Relaxed structures: In0.3125Ga0.6875As/Al0.125Ga0.875As0.875Sb0.125 on GaAs(001)

Each layer is strained to the substrate's lattice, and an alloy is one quasirandom cell.

A superlattice of the two layers (Al3As46Ga36In9Sb2), relaxed in r2SCAN:
96
Lattice="7.9917 0 0 0 7.9917 0 0 0 35.0633" pbc="T T T"
In 3.961 7.982 0.747
In 0.038 0.002 0.759
In 0.027 3.994 0.775
Ga 3.965 4.016 0.755
As 5.894 4.078 2.234
As 5.993 7.909 2.319
As 2.004 0.014 2.445
As 2.09 3.991 2.355
Ga 5.978 5.975 3.75
Ga 2.021 2.02 3.831
In 5.978 2.02 3.795
Ga 2.012 5.98 3.804
As 4.021 5.991 5.209
As 7.965 5.976 5.189
As 0.082 2.009 5.313
As 3.918 2 5.343
Ga 4.003 4.034 6.673
Ga 7.985 4.03 6.671
Ga 4.002 7.952 6.671
Ga 7.985 7.953 6.668
As 2 4.097 8.038
As 5.978 0 8.123
As 5.992 3.999 8.106
As 2.009 7.889 8.055
Ga 2.017 5.98 9.538
Ga 5.979 5.982 9.546
In 2.02 2.008 9.556
Ga 5.972 2.015 9.555
As 0.016 5.994 10.9
As 7.895 1.989 11.02
As 3.983 5.915 10.989
As 4.09 2.092 11.114
In 0.013 4.034 12.581
Ga 3.997 4.045 12.575
In 0.012 7.945 12.594
In 3.995 7.957 12.592
As 2.097 4.003 14.14
As 5.904 4.118 14.076
As 5.999 7.872 14.197
As 2.005 0.006 14.252
Ga 2.025 2.031 15.619
In 5.983 2.034 15.599
Ga 2.017 5.973 15.616
Ga 5.975 5.959 15.651
As 0.007 5.963 17.039
As 0.094 2.024 17.106
As 3.916 2.011 17.14
As 3.989 5.984 17.077
Ga 0.023 4.008 18.518
Ga 3.975 4.009 18.525
Al 0.01 7.977 18.454
Ga 3.987 7.982 18.496
As 6.002 0.004 19.888
As 5.993 3.992 19.914
As 1.988 7.973 19.884
As 1.999 4.008 19.956
Ga 1.995 1.963 21.311
Ga 5.994 1.993 21.337
Ga 2.008 6.022 21.33
Ga 5.984 5.998 21.318
As 0.014 1.973 22.743
As 3.978 1.973 22.746
As 0.006 6.016 22.704
As 3.989 6.013 22.753
Ga 0.072 4.021 24.082
Ga 3.908 3.992 24.127
Ga 3.997 7.989 24.211
Ga 7.99 7.962 24.173
As 1.968 4.018 25.602
Sb 6.008 4.004 25.625
As 1.977 7.97 25.609
As 6.015 7.96 25.62
Al 1.892 1.996 26.979
Ga 6.101 1.891 27.084
Ga 1.991 5.999 27.077
Ga 5.997 6.075 27.168
Sb 3.98 1.981 28.524
As 3.976 6.024 28.544
As 0.033 1.964 28.557
As 0.02 6.024 28.556
Ga 7.987 3.999 29.94
Ga 4.005 4.085 30.009
Al 0.018 7.988 30.025
Ga 3.974 7.918 30.066
As 1.987 4.007 31.376
As 6.008 4.019 31.399
As 5.987 7.975 31.445
As 1.998 7.982 31.47
Ga 2.02 2.031 32.828
Ga 5.966 2.022 32.828
Ga 1.994 5.961 32.83
Ga 5.994 5.977 32.866
As 0.001 2.006 34.188
As 0.019 5.987 34.214
As 3.988 2.099 34.289
As 3.97 5.901 34.264
